Relaxed structures: V3Si on Si(111), with segregated S

The contact is strained to fit the semiconductor's face, in one or more orientations, and the learned potential PET-MAD chose the terminations. DFT then relaxed each cell, with the semiconductor's middle held.

A periodic cell with two interfaces (S2Si53V30), relaxed in r2SCAN:
85
Lattice="0 6.6622 0 -5.7697 -3.3311 0 1.9174 1.1303 35.8362" pbc="T T T"
Si -3.846 0 1.178
Si -1.923 3.331 1.178
Si 0 6.662 1.178
Si -1.923 1.11 1.963
Si -3.846 4.442 1.963
Si 0 4.441 1.963
Si -1.923 1.11 4.318
Si -3.846 4.442 4.318
Si 0 4.441 4.318
Si -3.846 2.221 5.104
Si 0 2.221 5.104
Si -1.923 5.552 5.104
Si -3.853 2.215 7.408
Si -0.006 2.211 7.465
Si -1.928 5.546 7.559
Si -3.905 0.043 8.264
Si -1.943 3.249 8.259
Si 0.067 6.674 8.266
S -1.946 -1.109 10.339
Si -4.167 0.585 10.618
Si -2.267 2.75 10.609
Si -5.107 3.288 10.616
Si 0.002 2.222 11.397
V -2.022 0.552 11.887
V -3.334 4.618 11.903
V -0.44 4.79 11.886
Si -3.857 2.212 12.787
V -4.278 -0.282 13.201
V -0.018 0.507 13.188
V -1.477 3.083 13.202
Si -1.919 5.543 13.905
V -2.366 1.332 14.58
V -3.84 3.935 14.59
V 0.423 4.67 14.568
Si -0.003 2.208 15.231
V -3.397 -0.291 15.894
V -1.917 3.846 15.88
V -0.482 6.386 15.915
Si -3.855 2.211 16.567
V -1.46 1.402 17.235
V -4.334 -1.948 17.26
V -0.031 3.908 17.257
Si -1.933 5.556 17.916
V -3.833 0.543 18.575
V -2.405 3.049 18.596
V 0.47 6.399 18.573
Si -0.01 2.24 19.265
V -3.382 -1.933 19.917
V -0.468 4.744 19.938
V -1.947 0.606 19.951
Si -3.861 2.244 20.601
V -0.022 0.52 21.243
V -4.285 -0.216 21.264
V -1.496 3.122 21.253
Si -1.943 -1.088 21.928
V -2.385 1.373 22.631
V -3.843 3.948 22.645
V 0.416 4.738 22.632
Si -0.005 2.244 23.046
V -3.421 -0.334 23.947
V -0.527 -0.161 23.93
V -1.839 3.906 23.946
Si -3.862 2.234 24.436
Si 1.247 1.169 25.218
Si -1.592 1.708 25.225
Si 0.306 3.871 25.216
S -1.915 5.567 25.495
Si -3.924 -2.216 27.569
Si -1.913 1.208 27.575
Si 0.047 4.415 27.571
Si -1.927 -1.088 28.278
Si -3.85 2.246 28.37
Si -0.004 2.243 28.427
Si -1.929 -1.09 30.733
Si -3.852 2.241 30.733
Si -0.006 2.241 30.733
Si -3.852 0.02 31.518
Si -0.006 0.02 31.518
Si -1.929 3.351 31.518
Si -3.852 0.02 33.873
Si -0.006 0.02 33.873
Si -1.929 3.351 33.873
Si -3.852 -2.201 34.658
Si -1.929 1.13 34.658
Si -0.006 4.461 34.658

A periodic cell with two interfaces (S2Si88V54), relaxed in r2SCAN:
144
Lattice="0 6.6622 0 -9.6161 -3.3311 0 0.7245 -0.1672 35.2379" pbc="T T T"
Si -7.693 0 1.178
Si -3.846 0 1.178
Si 0 0 1.178
Si -5.77 3.331 1.178
Si -1.923 3.331 1.178
Si -7.693 -2.221 1.963
Si -5.77 1.11 1.963
Si -1.923 1.11 1.963
Si -3.846 4.441 1.963
Si 0 4.441 1.963
Si -7.693 -2.221 4.318
Si -5.77 1.11 4.318
Si -1.923 1.11 4.318
Si -3.846 4.441 4.318
Si 0 4.441 4.318
Si -5.77 -1.11 5.104
Si -7.693 2.221 5.104
Si -3.846 2.221 5.104
Si 0 2.221 5.104
Si -1.923 5.552 5.104
Si -3.966 0.902 7.071
Si -2.16 -0.679 7.382
Si -0.05 2.318 7.413
Si -5.575 -0.798 7.496
Si -7.845 2.406 7.578
Si -1.939 3.624 8.177
Si -7.7 0.145 8.355
Si -0.233 0.198 8.42
Si -4.115 2.486 8.726
V -3.872 4.88 9.1
Si -6.265 3.369 9.173
Si -2.945 0.416 9.553
Si -0.263 3.794 9.711
V -6.03 -0.956 10.286
V -2.642 2.625 10.738
V -0.943 0.989 10.784
Si -5.24 1.564 10.848
V -7.639 0.805 10.873
Si -2.003 5.091 10.998
S -8.273 -1.492 11.192
Si -9.245 2.456 11.218
Si -4.43 4.167 11.302
V -6.835 3.336 11.788
V -3.616 -0.003 11.902
V -0.358 3.408 12.041
Si -1.964 1.698 13.132
V -4.423 2.499 13.121
V -5.975 0.833 13.175
V -2.764 4.191 13.248
V -9.133 -2.474 13.27
V -7.567 -0.742 13.296
Si -8.361 1.683 13.328
V -1.183 5.9 13.253
Si -5.194 -1.609 13.351
V -3.556 0.044 14.305
V -6.761 3.35 14.319
V -0.356 3.356 14.374
V -1.198 0.87 15.515
Si -5.17 1.696 15.549
V -2.744 2.528 15.521
Si -8.36 -1.64 15.604
V -5.935 -0.79 15.6
V -7.581 0.87 15.577
V -9.148 2.549 15.582
V -4.387 4.174 15.569
Si -1.966 5.039 15.583
V -3.571 0.038 16.741
V -6.753 3.357 16.746
V -0.373 3.367 16.753
V -9.161 -2.466 17.929
Si -5.16 -1.635 17.933
V -7.586 -0.806 17.939
V -5.944 0.864 17.931
Si -8.374 1.695 17.924
Si -1.966 1.696 17.913
V -4.385 2.517 17.926
V -2.738 4.196 17.931
V -1.185 5.857 17.939
V -3.555 0.031 19.132
V -6.769 3.364 19.135
V -0.369 3.356 19.129
Si -8.374 -1.63 20.31
V -5.959 -0.791 20.281
V -7.591 0.854 20.28
V -1.19 0.868 20.305
Si -5.161 1.694 20.294
V -9.166 2.538 20.274
V -2.732 2.512 20.316
V -4.376 4.184 20.282
Si -1.962 5.025 20.306
V -3.556 0.033 21.563
V -6.771 3.371 21.553
V -0.382 3.362 21.575
Si -8.384 1.709 22.442
Si -5.159 -1.622 22.458
V -5.987 0.829 22.639
V 0.445 0.833 22.631
Si -1.937 1.648 22.587
V -4.386 2.552 22.642
V -1.163 5.878 22.642
V -7.589 -0.77 22.698
V -2.733 4.165 22.66
V -6.786 3.425 23.99
V -0.368 3.347 24.127
V -3.642 0.008 24.202
Si -5.941 -0.778 24.711
Si -7.555 0.974 24.689
Si -2.798 2.421 24.658
Si -4.371 4.16 24.688
Si 0.382 5.834 24.684
S -8.569 -1.733 24.783
Si -5.202 1.75 24.887
Si -1.898 5.106 24.903
V -1.155 0.875 25.369
Si -1.215 3.184 26.697
Si -3.184 -0.18 26.786
Si -6.915 -0.159 26.95
Si -5.03 3.175 26.976
Si -8.985 3.059 27.084
Si -7.019 -2.425 27.747
Si -8.943 0.835 27.781
Si -5.012 0.949 27.804
Si -1.263 0.903 27.804
Si -3.075 4.291 27.763
Si -6.968 -2.388 30.134
Si -8.892 0.943 30.134
Si -5.045 0.943 30.134
Si -1.199 0.943 30.134
Si -3.122 4.274 30.134
Si -8.892 -1.278 30.92
Si -5.045 -1.278 30.92
Si -6.968 2.054 30.92
Si -3.122 2.054 30.92
Si -1.199 5.385 30.92
Si -8.892 -1.278 33.275
Si -5.045 -1.278 33.275
Si -6.968 2.054 33.275
Si -3.122 2.054 33.275
Si -1.199 5.385 33.275
Si -6.968 -0.167 34.06
Si -3.122 -0.167 34.06
Si -8.892 3.164 34.06
Si -5.045 3.164 34.06
Si -1.199 3.164 34.06
